Relaxed point defects in SnMgCa2Te4 (R-3m)

Each is one defect in a periodic cell, named by the atoms that it adds and removes. Nearby atoms may have rearranged, and its site needn't be the most stable one. Unless it was free, the lattice is the bulk crystal's, which may come from another functional.

One Te vacancy (Ca14Mg7Sn7Te27, charge +2), relaxed in r2SCAN+rVV10:
55
Lattice="-11.0112 -3.8144 0 -8.809 7.6288 0 -2.2022 -1.2715 -14.5707" pbc="T T T"
Sn -15.46 -1.28 -14.553
Sn -17.592 2.513 -14.555
Sn -8.8 2.588 -14.558
Sn -11.027 -1.269 -14.454
Te -13.253 -2.562 -12.677
Te -8.781 -2.55 -12.672
Te -6.589 1.236 -12.691
Te -19.86 1.26 -12.686
Te -15.398 1.313 -12.686
Te -11.032 1.317 -12.682
Ca -11.04 -3.811 -10.808
Ca -17.621 -0.001 -10.821
Ca -13.204 0.02 -10.799
Ca -8.812 -0.02 -10.804
Ca -4.411 0.169 -10.681
Ca -15.565 3.731 -10.678
Ca -10.864 3.731 -10.676
Te -6.573 -1.291 -8.966
Te -13.212 2.593 -8.963
Te -11.048 6.342 -8.964
Te -11.011 -1.268 -8.914
Te -15.406 -1.187 -8.874
Te -17.701 2.508 -8.879
Te -8.735 2.488 -8.871
Mg -13.195 -2.526 -7.283
Mg -8.838 -2.54 -7.29
Mg -15.429 1.306 -7.252
Mg -11.01 1.257 -7.285
Mg -13.217 5.094 -7.3
Mg -6.569 1.264 -7.244
Mg -8.835 5.058 -7.244
Te -11.033 -3.82 -5.672
Te -13.21 0.031 -5.681
Te -8.801 -0.018 -5.652
Te -4.395 -0.001 -5.68
Te -15.435 3.828 -5.69
Te -11.025 3.806 -5.68
Te -6.603 3.81 -5.643
Ca -11.03 -1.26 -3.816
Ca -6.604 -1.284 -3.813
Ca -17.611 2.544 -3.799
Ca -13.233 2.547 -3.804
Ca -8.79 2.543 -3.817
Ca -4.394 2.562 -3.802
Ca -11.013 6.353 -3.789
Te -15.413 1.278 -1.901
Te -2.207 1.318 -1.936
Te -13.262 5.059 -1.945
Te -8.771 5.06 -1.941
Te -8.912 -2.558 -1.83
Te -6.529 1.188 -1.819
Te -10.98 1.377 -1.825
Sn -11.008 -3.807 -0.124
Sn -4.431 0.003 -0.104
Sn -11.013 3.8 -0.114

One Te vacancy (Ca14Mg7Sn7Te27, charge -2, atomic moments summing to 1 μB), relaxed in r2SCAN+rVV10:
55
Lattice="-11.0112 -3.8144 0 -8.809 7.6288 0 -2.2022 -1.2715 -14.5707" pbc="T T T"
Sn -2.457 -1.293 -14.456
Sn -13.34 2.762 -14.476
Sn -13.355 5.14 -12.798
Te -13.257 -2.509 -12.712
Te -8.822 -2.51 -12.732
Te -19.887 1.305 -12.711
Te -15.451 1.283 -12.722
Te -11.067 1.299 -12.717
Te -6.646 1.302 -12.724
Ca -11.026 -3.781 -10.899
Ca -17.679 0.009 -10.888
Ca -13.259 0.026 -10.857
Ca -8.829 0.011 -10.908
Ca -4.463 0.057 -10.871
Ca -15.497 3.82 -10.859
Ca -11.05 3.844 -10.852
Te -11.045 -1.243 -8.96
Te -6.643 -1.249 -8.95
Te -13.259 2.57 -8.951
Te -8.85 2.556 -8.952
Te -11.059 6.392 -8.962
Te -15.459 -1.234 -8.941
Te -17.668 2.559 -8.94
Mg -13.242 -2.515 -7.324
Mg -8.85 -2.52 -7.313
Mg -15.456 1.301 -7.303
Mg -11.047 1.288 -7.314
Mg -6.656 1.289 -7.31
Mg -13.246 5.11 -7.326
Mg -8.854 5.103 -7.322
Te -11.049 -3.8 -5.707
Te -13.252 0.014 -5.703
Te -8.847 0.011 -5.699
Te -4.438 0.017 -5.705
Te -15.452 3.843 -5.698
Te -11.051 3.843 -5.709
Te -6.645 3.833 -5.697
Ca -11.057 -1.268 -3.75
Ca -4.439 2.537 -3.759
Ca -17.65 2.57 -3.787
Ca -13.232 2.569 -3.767
Ca -8.841 2.557 -3.762
Ca -6.599 -1.228 -3.743
Ca -11.053 6.388 -3.747
Te -8.791 -2.517 -1.965
Te -8.841 5.118 -1.951
Te -15.453 1.271 -1.944
Te -11.041 1.284 -1.928
Te -6.647 1.302 -1.93
Te -2.255 1.289 -1.927
Te -13.231 5.083 -1.925
Sn -13.278 -0.063 -0.077
Sn -8.78 0.024 -0.09
Sn -6.612 3.77 -0.052
Sn -15.434 3.939 -0.047

One Te vacancy (Ca14Mg7Sn7Te27, charge -1, atomic moments summing to 1.5 μB), relaxed in r2SCAN+rVV10:
55
Lattice="-11.0112 -3.8144 0 -8.809 7.6288 0 -2.2022 -1.2715 -14.5707" pbc="T T T"
Sn -13.381 5.163 -12.921
Te -13.276 -2.549 -12.72
Te -8.79 -2.514 -12.728
Te -19.894 1.307 -12.732
Te -15.432 1.336 -12.715
Te -11.067 1.303 -12.722
Te -6.636 1.283 -12.721
Ca -11.022 -3.776 -10.896
Ca -17.67 0.007 -10.891
Ca -13.253 0.02 -10.859
Ca -8.836 0.01 -10.895
Ca -4.471 0.084 -10.815
Ca -15.523 3.828 -10.795
Ca -11.037 3.836 -10.838
Te -11.047 -1.244 -8.957
Te -13.258 2.582 -8.958
Te -8.846 2.556 -8.953
Te -11.057 6.39 -8.967
Te -15.453 -1.218 -8.935
Te -6.642 -1.246 -8.945
Te -17.684 2.547 -8.934
Mg -13.241 -2.514 -7.319
Mg -8.866 -2.526 -7.311
Mg -15.46 1.309 -7.295
Mg -11.047 1.289 -7.316
Mg -6.654 1.3 -7.306
Mg -13.236 5.116 -7.319
Mg -8.862 5.097 -7.309
Te -11.058 -3.794 -5.689
Te -13.255 0.024 -5.701
Te -8.849 0.008 -5.693
Te -4.453 0.022 -5.699
Te -11.05 3.839 -5.699
Te -6.64 3.829 -5.69
Te -15.459 3.851 -5.698
Ca -11.069 -1.239 -3.762
Ca -8.822 2.548 -3.773
Ca -4.438 2.539 -3.758
Ca -17.648 2.56 -3.801
Ca -13.244 2.576 -3.772
Ca -11.074 6.391 -3.761
Ca -6.626 -1.235 -3.745
Te -8.864 -2.543 -1.913
Te -15.458 1.276 -1.937
Te -11.031 1.333 -1.888
Te -6.642 1.285 -1.915
Te -2.232 1.296 -1.918
Te -13.258 5.091 -1.924
Te -8.848 5.117 -1.936
Sn -13.299 -0.06 -0.053
Sn -11.113 3.946 -0.062
Sn -8.74 0.027 -0.043
Sn -0.17 -0.029 -0.017
Sn -6.587 3.747 -0.038
Sn -15.415 3.917 -0.019

One Te vacancy (Ca14Mg7Sn7Te27, charge -3, atomic moments summing to 0.5 μB), loosely relaxed in r2SCAN+rVV10:
55
Lattice="-11.0112 -3.8144 0 -8.809 7.6288 0 -2.2022 -1.2715 -14.5707" pbc="T T T"
Sn -2.497 -1.334 -14.449
Sn -13.326 2.839 -14.448
Sn -13.365 5.17 -12.758
Te -13.255 -2.482 -12.687
Te -8.831 -2.514 -12.725
Te -19.886 1.294 -12.703
Te -15.477 1.274 -12.698
Te -11.047 1.301 -12.688
Te -6.647 1.288 -12.721
Ca -11.03 -3.783 -10.905
Ca -17.683 -0.001 -10.892
Ca -13.265 0.035 -10.866
Ca -8.823 0.011 -10.908
Ca -4.457 0.032 -10.878
Ca -15.473 3.83 -10.883
Ca -11.086 3.864 -10.883
Te -11.045 -1.242 -8.957
Te -15.46 -1.235 -8.936
Te -6.651 -1.241 -8.929
Te -17.66 2.564 -8.942
Te -13.253 2.568 -8.942
Te -8.86 2.566 -8.95
Te -11.04 6.392 -8.943
Mg -13.244 -2.517 -7.327
Mg -8.841 -2.52 -7.319
Mg -15.456 1.295 -7.312
Mg -11.044 1.289 -7.315
Mg -6.665 1.288 -7.316
Mg -13.249 5.111 -7.33
Mg -8.842 5.103 -7.326
Te -11.044 -3.807 -5.71
Te -13.254 0.007 -5.709
Te -8.851 0.014 -5.702
Te -4.435 0.018 -5.709
Te -15.442 3.833 -5.701
Te -11.052 3.842 -5.708
Te -6.65 3.832 -5.693
Ca -11.052 -1.294 -3.752
Ca -4.439 2.54 -3.755
Ca -17.643 2.579 -3.776
Ca -13.221 2.56 -3.753
Ca -6.591 -1.221 -3.745
Ca -8.855 2.55 -3.745
Ca -11.052 6.383 -3.739
Te -8.761 -2.502 -1.987
Te -11.046 1.211 -1.982
Te -8.827 5.119 -1.961
Te -15.451 1.278 -1.948
Te -6.643 1.31 -1.934
Te -2.269 1.276 -1.948
Te -13.235 5.098 -1.947
Sn -13.26 -0.057 -0.08
Sn -8.808 0.029 -0.112
Sn -15.425 3.946 -0.053
Sn -6.621 3.769 -0.034

One Ca vacancy (Ca13Mg7Sn7Te28, charge -2), relaxed in r2SCAN+rVV10:
55
Lattice="-11.0112 -3.8144 0 -8.809 7.6288 0 -2.2022 -1.2715 -14.5707" pbc="T T T"
Sn -11.012 -1.274 -14.556
Te -13.218 -2.539 -12.668
Te -8.824 -2.544 -12.67
Te -19.838 1.261 -12.654
Te -15.425 1.297 -12.662
Te -11.002 1.268 -12.672
Te -13.209 5.083 -12.671
Te -6.584 1.248 -12.648
Ca -11.018 -3.819 -10.8
Ca -17.612 -0.009 -10.82
Ca -13.221 0.018 -10.817
Ca -8.797 -0.004 -10.797
Ca -4.411 -0.006 -10.786
Ca -15.429 3.81 -10.806
Ca -11 3.802 -10.79
Te -15.39 -1.255 -8.921
Te -6.619 -1.303 -8.905
Te -11.022 -1.243 -8.924
Te -17.619 2.525 -8.92
Te -8.765 2.538 -8.91
Te -13.223 2.556 -8.923
Te -11.004 6.354 -8.916
Mg -15.414 1.271 -7.295
Mg -13.206 -2.582 -7.216
Mg -8.874 -2.57 -7.242
Mg -6.553 1.23 -7.248
Mg -10.996 1.33 -7.249
Mg -13.175 5.106 -7.212
Mg -8.84 5.102 -7.214
Te -11 -3.803 -5.676
Te -13.224 0.004 -5.661
Te -4.424 0.007 -5.686
Te -15.413 3.8 -5.654
Te -11.005 3.785 -5.688
Te -6.6 3.818 -5.656
Te -8.807 -0.005 -5.645
Ca -11.027 -1.312 -3.789
Ca -6.55 -1.265 -3.786
Ca -4.377 2.494 -3.782
Ca -17.665 2.551 -3.782
Ca -13.172 2.59 -3.784
Ca -8.829 2.583 -3.785
Te -8.795 -2.529 -1.918
Te -15.403 1.275 -1.948
Te -11.003 1.263 -1.918
Te -6.61 1.274 -1.912
Te -2.195 1.255 -1.88
Te -13.186 5.096 -1.884
Te -8.812 5.092 -1.875
Sn -13.239 -0.113 -0.076
Sn -15.309 3.84 -0.079
Sn -6.683 3.891 -0.075
Sn -4.379 0.006 -0.034
Sn -11.033 3.824 -0.036
Sn -8.807 7.605 -0.034

One Sn vacancy (Ca14Mg7Sn6Te28, charge -2), relaxed in r2SCAN+rVV10:
55
Lattice="-11.0112 -3.8144 0 -8.809 7.6288 0 -2.2022 -1.2715 -14.5707" pbc="T T T"
Sn -15.363 -1.351 -14.563
Sn -17.713 2.529 -14.56
Sn -13.167 2.635 -14.555
Te -13.226 -2.536 -12.68
Te -8.828 -2.535 -12.667
Te -19.822 1.265 -12.679
Te -15.421 1.278 -12.68
Te -11.006 1.281 -12.668
Te -6.606 1.256 -12.665
Te -13.202 5.088 -12.679
Ca -11.041 -3.83 -10.866
Ca -4.387 -0.014 -10.855
Ca -11.013 3.833 -10.85
Ca -17.63 0.013 -10.84
Ca -13.226 -0.012 -10.842
Ca -8.816 -0.002 -10.817
Ca -15.401 3.819 -10.85
Te -15.415 -1.276 -8.907
Te -11.01 -1.276 -8.915
Te -6.601 -1.267 -8.915
Te -13.21 2.547 -8.911
Te -8.81 2.542 -8.911
Te -17.618 2.556 -8.913
Te -11.007 6.359 -8.91
Mg -13.221 -2.541 -7.285
Mg -8.808 -2.539 -7.293
Mg -15.418 1.274 -7.294
Mg -11.013 1.27 -7.29
Mg -6.608 1.27 -7.284
Mg -13.217 5.081 -7.287
Mg -8.804 5.087 -7.292
Te -11.017 -3.817 -5.669
Te -13.215 0.001 -5.667
Te -8.816 -0.005 -5.668
Te -4.407 -0.014 -5.665
Te -15.423 3.811 -5.663
Te -11.016 3.818 -5.667
Te -6.61 3.819 -5.673
Ca -13.208 2.546 -3.763
Ca -11.012 -1.29 -3.728
Ca -6.624 -1.277 -3.727
Ca -4.395 2.531 -3.738
Ca -17.638 2.557 -3.724
Ca -8.798 2.555 -3.737
Ca -10.985 6.373 -3.714
Te -8.824 -2.545 -1.899
Te -15.418 1.289 -1.913
Te -11.019 1.263 -1.91
Te -6.601 1.265 -1.898
Te -2.203 1.279 -1.898
Te -13.196 5.077 -1.911
Te -8.8 5.079 -1.901
Sn -8.856 -0.09 -0.023
Sn -4.31 0.015 -0.016
Sn -6.663 3.895 -0.018

One interstitial Te atom (Ca14Mg7Sn7Te29, charge -2), loosely relaxed in r2SCAN+rVV10:
57
Lattice="-11.0112 -3.8144 0 -8.809 7.6288 0 -2.2022 -1.2715 -14.5707" pbc="T T T"
Sn -11.021 6.336 -13.702
Te -6.734 1.317 -12.867
Te -13.554 4.918 -12.862
Te -8.734 -2.499 -12.814
Te -13.249 -2.213 -12.833
Te -19.482 1.139 -12.846
Te -11.015 1.189 -12.828
Te -15.383 1.238 -12.712
Ca -10.764 -3.696 -10.979
Ca -4.698 0.145 -11.018
Ca -10.991 3.504 -10.966
Ca -8.809 0.007 -10.917
Ca -17.543 -0.031 -10.841
Ca -13.218 0.067 -10.815
Ca -15.46 3.75 -10.819
Te -11.044 6.349 -10.646
Te -10.983 -1.255 -8.99
Te -6.624 -1.272 -8.979
Te -8.779 2.541 -8.963
Te -15.4 -1.295 -8.939
Te -17.628 2.526 -8.943
Te -13.188 2.571 -8.918
Te -10.992 6.425 -7.484
Mg -13.16 -2.305 -7.363
Mg -8.743 -2.486 -7.29
Mg -10.997 1.229 -7.28
Mg -15.417 1.266 -7.316
Mg -6.673 1.275 -7.258
Mg -8.657 5.005 -7.245
Mg -13.363 5.078 -7.209
Te -13.251 -0.042 -5.685
Te -8.848 0.018 -5.696
Te -15.388 3.778 -5.687
Te -6.583 3.846 -5.679
Te -10.988 3.491 -5.554
Te -10.645 -3.63 -5.531
Te -4.803 0.093 -5.494
Ca -10.984 6.412 -4.216
Ca -13.218 2.505 -3.798
Ca -8.772 2.563 -3.756
Ca -10.972 -1.256 -3.728
Ca -6.761 -1.342 -3.716
Ca -17.604 2.538 -3.699
Ca -4.394 2.522 -3.739
Te -13.135 5.131 -2.102
Te -11.003 1.249 -1.957
Te -2.158 1.228 -1.985
Te -15.414 1.281 -1.975
Te -6.638 1.277 -1.969
Te -8.897 5.143 -1.988
Te -8.84 -2.61 -1.803
Sn -13.175 -0.029 -0.16
Sn -4.36 0.008 -0.235
Sn -11.069 3.85 -0.175
Sn -6.703 3.865 -0.212
Sn -8.826 -0.034 -0.139
Sn -15.339 3.816 -0.117

One interstitial Te atom (Ca14Mg7Sn7Te29, charge -1, atomic moments summing to 0.5 μB), relaxed in r2SCAN+rVV10:
57
Lattice="-11.0112 -3.8144 0 -8.809 7.6288 0 -2.2022 -1.2715 -14.5707" pbc="T T T"
Te -19.749 1.237 -12.86
Te -13.226 -2.483 -12.84
Te -8.676 -2.482 -12.785
Te -11.037 1.142 -12.797
Te -6.754 1.347 -12.811
Te -13.304 5.033 -12.846
Te -15.41 1.254 -12.709
Ca -4.647 0.116 -11.062
Ca -10.792 -3.702 -11.04
Ca -11.009 3.57 -11.046
Ca -17.647 0.025 -10.87
Ca -13.231 -0.033 -10.861
Ca -15.383 3.8 -10.851
Ca -8.819 0.01 -10.845
Te -11.028 6.365 -10.293
Te -15.44 -1.29 -8.975
Te -11.017 -1.293 -8.967
Te -6.589 -1.268 -8.965
Te -13.175 2.541 -8.958
Te -17.624 2.561 -8.965
Te -8.823 2.579 -8.956
Mg -15.414 1.272 -7.365
Te -11.01 6.407 -7.387
Mg -8.778 -2.523 -7.301
Mg -13.242 -2.283 -7.313
Mg -11.002 1.258 -7.294
Mg -6.644 1.277 -7.294
Mg -13.387 4.992 -7.244
Mg -8.618 5.021 -7.223
Te -13.26 -0.002 -5.675
Te -8.823 0.003 -5.731
Te -15.394 3.77 -5.681
Te -6.569 3.836 -5.683
Te -10.686 -3.665 -5.499
Te -4.727 0.147 -5.479
Te -10.993 3.498 -5.496
Ca -11.005 6.384 -4.071
Ca -6.704 -1.311 -3.763
Ca -10.971 -1.215 -3.781
Ca -13.226 2.511 -3.754
Ca -8.746 2.5 -3.776
Ca -17.569 2.516 -3.729
Ca -4.414 2.573 -3.731
Te -2.154 1.26 -1.994
Te -13.176 5.124 -2.009
Te -8.879 5.11 -1.995
Te -8.804 -2.585 -1.876
Te -15.404 1.281 -1.911
Te -10.988 1.254 -1.912
Te -6.615 1.264 -1.925
Sn -4.365 -0.001 -0.156
Sn -13.144 -0.015 -0.074
Sn -8.826 -0.025 -0.086
Sn -15.385 3.81 -0.058
Sn -6.666 3.838 -0.131
Sn -11.076 3.855 -0.105
Sn -8.826 7.597 -0.058

One interstitial Te atom (Ca14Mg7Sn7Te29, charge -3, atomic moments summing to 0.4 μB), loosely relaxed in r2SCAN+rVV10:
57
Lattice="-11.0112 -3.8144 0 -8.809 7.6288 0 -2.2022 -1.2715 -14.5707" pbc="T T T"
Sn -10.993 5.799 -13.613
Te -6.738 1.363 -12.857
Te -8.775 -2.482 -12.813
Te -13.279 -2.334 -12.82
Te -10.985 1.016 -12.82
Te -19.218 1.271 -12.776
Te -13.778 5.017 -12.8
Te -15.307 1.262 -12.719
Ca -4.633 0.094 -11.084
Ca -11.048 3.416 -11.137
Ca -10.838 -3.706 -11.034
Ca -13.214 -0.008 -10.851
Ca -8.761 -0.009 -10.905
Ca -17.456 -0.047 -10.791
Ca -15.531 3.72 -10.787
Te -11.02 6.181 -10.595
Te -10.958 -1.258 -8.997
Te -6.602 -1.268 -8.968
Te -8.805 2.549 -9.008
Te -13.193 2.551 -8.96
Te -15.355 -1.343 -8.923
Te -17.673 2.535 -8.916
Te -11.008 6.488 -7.457
Mg -8.729 -2.484 -7.287
Mg -13.058 -2.261 -7.314
Mg -11.011 1.236 -7.302
Mg -15.408 1.273 -7.344
Mg -6.682 1.283 -7.28
Mg -8.731 4.962 -7.275
Mg -13.355 5.074 -7.256
Te -13.265 -0.007 -5.661
Te -8.857 0.023 -5.706
Te -15.366 3.805 -5.698
Te -6.597 3.862 -5.727
Te -11.019 3.498 -5.59
Te -10.653 -3.557 -5.524
Te -4.84 0.127 -5.472
Ca -11.001 6.466 -4.229
Ca -17.582 2.547 -3.757
Ca -13.22 2.546 -3.757
Ca -8.789 2.55 -3.808
Ca -6.752 -1.305 -3.671
Ca -10.966 -1.212 -3.675
Ca -4.435 2.548 -3.712
Te -8.914 5.143 -2.176
Te -13.069 5.194 -2.112
Te -15.427 1.3 -1.96
Te -2.174 1.255 -1.984
Te -11.008 1.32 -1.915
Te -6.706 1.363 -1.922
Te -8.822 -2.659 -1.822
Sn -4.423 0.098 -0.245
Sn -8.878 -0.144 -0.135
Sn -13.159 -0.028 -0.121
Sn -15.242 3.859 -0.138
Sn -10.939 3.973 -0.104
Sn -6.829 4.038 -0.124

One interstitial Ca atom (Ca15Mg7Sn7Te28, charge +2), loosely relaxed in r2SCAN+rVV10:
57
Lattice="-11.0112 -3.8144 0 -8.809 7.6288 0 -2.2022 -1.2715 -14.5707" pbc="T T T"
Sn -10.97 -1.375 -14.487
Sn -2.324 -1.269 -14.481
Sn -15.359 -1.177 -14.492
Ca -15.393 3.833 -13.941
Te -13.23 -2.543 -12.669
Te -11.001 1.246 -12.712
Te -19.838 1.269 -12.705
Te -6.606 1.296 -12.713
Te -8.881 -2.51 -12.512
Te -15.411 1.193 -12.516
Te -13.151 5.131 -12.472
Ca -11.049 -3.819 -10.733
Ca -17.641 0.02 -10.734
Ca -13.197 -0.019 -10.732
Ca -8.793 0.002 -10.728
Ca -4.404 0.03 -10.715
Ca -11.008 3.787 -10.727
Ca -15.42 3.81 -10.51
Te -15.42 -1.253 -8.895
Te -11.005 -1.265 -8.877
Te -17.672 2.527 -8.867
Te -13.175 2.513 -8.854
Te -8.797 2.533 -8.904
Te -11.006 6.351 -8.882
Te -6.608 -1.225 -8.849
Mg -13.226 -2.551 -7.291
Mg -8.822 -2.535 -7.271
Mg -15.432 1.26 -7.276
Mg -11.004 1.263 -7.266
Mg -6.585 1.295 -7.269
Mg -13.196 5.094 -7.262
Mg -8.831 5.076 -7.27
Te -11.01 -3.808 -5.652
Te -13.236 -0.031 -5.662
Te -8.827 0.02 -5.655
Te -4.407 0.011 -5.674
Te -15.428 3.804 -5.703
Te -10.996 3.812 -5.68
Te -6.617 3.806 -5.666
Ca -11.022 -1.271 -3.851
Ca -6.641 -1.268 -3.857
Ca -13.202 2.499 -3.865
Ca -17.596 2.536 -3.847
Ca -4.426 2.526 -3.833
Ca -8.809 2.572 -3.828
Ca -10.995 6.388 -3.835
Te -13.233 5.059 -2.254
Te -8.871 -2.575 -1.902
Te -10.953 1.236 -1.891
Te -15.425 1.256 -1.899
Te -6.618 1.29 -1.893
Te -2.211 1.341 -1.888
Te -8.784 5.091 -1.901
Sn -4.42 0.452 -0.177
Sn -15.789 3.611 -0.193
Sn -10.627 3.574 -0.189
Sn -6.609 3.824 -0.003

One interstitial Ca atom (Ca15Mg7Sn7Te28, charge +1, atomic moments summing to 0.5 μB), relaxed in r2SCAN+rVV10:
57
Lattice="-11.0112 -3.8144 0 -8.809 7.6288 0 -2.2022 -1.2715 -14.5707" pbc="T T T"
Sn -10.991 -1.384 -14.508
Sn -15.401 -1.21 -14.463
Sn -11.098 6.31 -14.493
Ca -15.376 4.207 -14.041
Te -13.243 -2.549 -12.664
Te -19.813 1.242 -12.73
Te -10.996 1.234 -12.722
Te -15.409 1.338 -12.624
Te -8.928 -2.516 -12.475
Te -6.55 1.385 -12.392
Te -13.076 5.106 -12.428
Ca -13.225 0.003 -10.793
Ca -11.074 -3.845 -10.748
Ca -8.801 0 -10.698
Ca -4.375 0.01 -10.671
Ca -17.6 0.111 -10.706
Ca -10.957 3.754 -10.72
Ca -15.41 3.82 -10.563
Te -11.042 -1.274 -8.899
Te -15.396 -1.238 -8.875
Te -13.182 2.502 -8.869
Te -8.769 2.544 -8.872
Te -17.664 2.572 -8.85
Te -10.993 6.328 -8.855
Te -6.601 -1.256 -8.831
Mg -13.22 -2.569 -7.28
Mg -8.843 -2.531 -7.276
Mg -15.425 1.239 -7.269
Mg -11.013 1.243 -7.289
Mg -6.571 1.287 -7.266
Mg -13.219 5.072 -7.258
Mg -8.816 5.065 -7.254
Te -11.008 -3.824 -5.651
Te -13.238 -0.079 -5.658
Te -8.837 0.002 -5.688
Te -4.407 -0.007 -5.672
Te -15.446 3.751 -5.71
Te -11.03 3.799 -5.699
Te -6.616 3.796 -5.652
Ca -6.644 -1.341 -3.881
Ca -13.212 2.429 -3.891
Ca -8.883 2.572 -3.86
Ca -10.988 -1.271 -3.837
Ca -17.615 2.523 -3.818
Ca -4.445 2.489 -3.782
Ca -10.989 6.359 -3.807
Te -13.22 4.949 -2.297
Te -6.815 1.186 -2.094
Te -8.863 -2.598 -1.897
Te -11.004 1.239 -1.853
Te -15.422 1.259 -1.893
Te -2.134 1.312 -1.943
Te -8.757 5.051 -1.881
Sn -4.515 0.874 -0.247
Sn -15.697 3.64 -0.14
Sn -10.694 3.612 -0.146
Sn -6.46 3.655 -0.03

One interstitial Mg atom (Ca14Mg8Sn7Te28, charge +2), relaxed in r2SCAN+rVV10:
57
Lattice="-11.0112 -3.8144 0 -8.809 7.6288 0 -2.2022 -1.2715 -14.5707" pbc="T T T"
Sn -8.813 2.545 -14.563
Sn -10.978 -1.354 -14.537
Sn -2.297 -1.261 -14.533
Sn -15.367 -1.198 -14.53
Mg -15.424 3.809 -13.851
Te -13.222 -2.54 -12.678
Te -10.988 1.235 -12.692
Te -19.868 1.267 -12.689
Te -6.604 1.307 -12.692
Te -8.788 -2.563 -12.59
Te -15.419 1.304 -12.584
Te -13.248 5.068 -12.6
Ca -11.027 -3.819 -10.756
Ca -13.207 -0.006 -10.756
Ca -4.413 0.005 -10.759
Ca -11.043 3.78 -10.752
Ca -17.641 0.036 -10.748
Ca -8.78 -0.013 -10.747
Ca -15.422 3.812 -10.53
Te -15.42 -1.259 -8.913
Te -11.002 -1.27 -8.899
Te -6.598 -1.234 -8.855
Te -17.661 2.537 -8.86
Te -13.185 2.514 -8.857
Te -8.809 2.539 -8.91
Te -11.018 6.347 -8.912
Mg -13.224 -2.55 -7.299
Mg -8.822 -2.532 -7.266
Mg -15.426 1.261 -7.272
Mg -10.999 1.262 -7.269
Mg -6.591 1.291 -7.277
Mg -13.195 5.093 -7.264
Mg -8.84 5.075 -7.277
Te -11.023 -3.816 -5.659
Te -13.227 -0.008 -5.661
Te -8.81 0.01 -5.655
Te -4.402 -0.003 -5.659
Te -15.413 3.819 -5.669
Te -11.012 3.819 -5.657
Te -6.615 3.806 -5.674
Ca -11.017 -1.271 -3.854
Ca -6.612 -1.269 -3.809
Ca -17.601 2.535 -3.846
Ca -13.205 2.529 -3.81
Ca -4.421 2.534 -3.835
Ca -8.806 2.568 -3.829
Ca -11.002 6.378 -3.799
Te -13.211 5.081 -2.017
Te -8.853 -2.569 -1.909
Te -10.958 1.24 -1.895
Te -15.424 1.256 -1.899
Te -6.618 1.291 -1.9
Te -2.207 1.337 -1.892
Te -8.786 5.094 -1.9
Sn -4.417 0.371 -0.143
Sn -15.743 3.628 -0.143
Sn -10.688 3.627 -0.147

One interstitial Mg atom (Ca14Mg8Sn7Te28, charge +1, atomic moments summing to 0.5 μB), relaxed in r2SCAN+rVV10:
57
Lattice="-11.0112 -3.8144 0 -8.809 7.6288 0 -2.2022 -1.2715 -14.5707" pbc="T T T"
Sn -11.008 -1.373 -14.557
Sn -11.047 6.315 -14.557
Sn -15.403 -1.22 -14.507
Mg -15.394 4.585 -14.035
Te -13.234 -2.57 -12.672
Te -19.848 1.217 -12.699
Te -10.98 1.199 -12.686
Te -15.419 1.367 -12.687
Te -8.853 -2.59 -12.56
Te -13.155 5.043 -12.549
Te -6.573 1.373 -12.393
Ca -11.053 -3.865 -10.763
Ca -13.234 -0.018 -10.808
Ca -8.794 -0.033 -10.71
Ca -4.387 -0.02 -10.708
Ca -17.606 0.094 -10.708
Ca -10.994 3.724 -10.742
Ca -15.408 3.795 -10.626
Te -15.397 -1.261 -8.88
Te -11.035 -1.298 -8.912
Te -13.195 2.485 -8.877
Te -8.789 2.531 -8.869
Te -11.003 6.303 -8.885
Te -6.595 -1.285 -8.845
Te -17.642 2.563 -8.85
Mg -13.217 -2.577 -7.278
Mg -8.835 -2.545 -7.271
Mg -15.411 1.237 -7.261
Mg -11.019 1.231 -7.289
Mg -6.577 1.269 -7.276
Mg -13.227 5.056 -7.27
Mg -8.823 5.059 -7.258
Te -11.02 -3.84 -5.657
Te -13.225 -0.054 -5.654
Te -8.815 -0.011 -5.693
Te -4.404 -0.023 -5.657
Te -15.425 3.758 -5.666
Te -11.06 3.8 -5.676
Te -6.616 3.792 -5.662
Ca -8.881 2.569 -3.86
Ca -10.97 -1.271 -3.844
Ca -6.619 -1.344 -3.834
Ca -17.62 2.513 -3.806
Ca -13.22 2.464 -3.801
Ca -4.431 2.501 -3.791
Ca -10.998 6.337 -3.782
Te -6.798 1.2 -2.076
Te -2.104 1.289 -1.973
Te -13.207 4.987 -2.029
Te -8.84 -2.596 -1.909
Te -15.428 1.238 -1.895
Te -11.003 1.223 -1.86
Te -8.769 5.05 -1.88
Sn -4.476 0.951 -0.28
Sn -15.594 3.659 -0.072
Sn -10.8 3.65 -0.061
Sn -6.54 3.735 -0.005
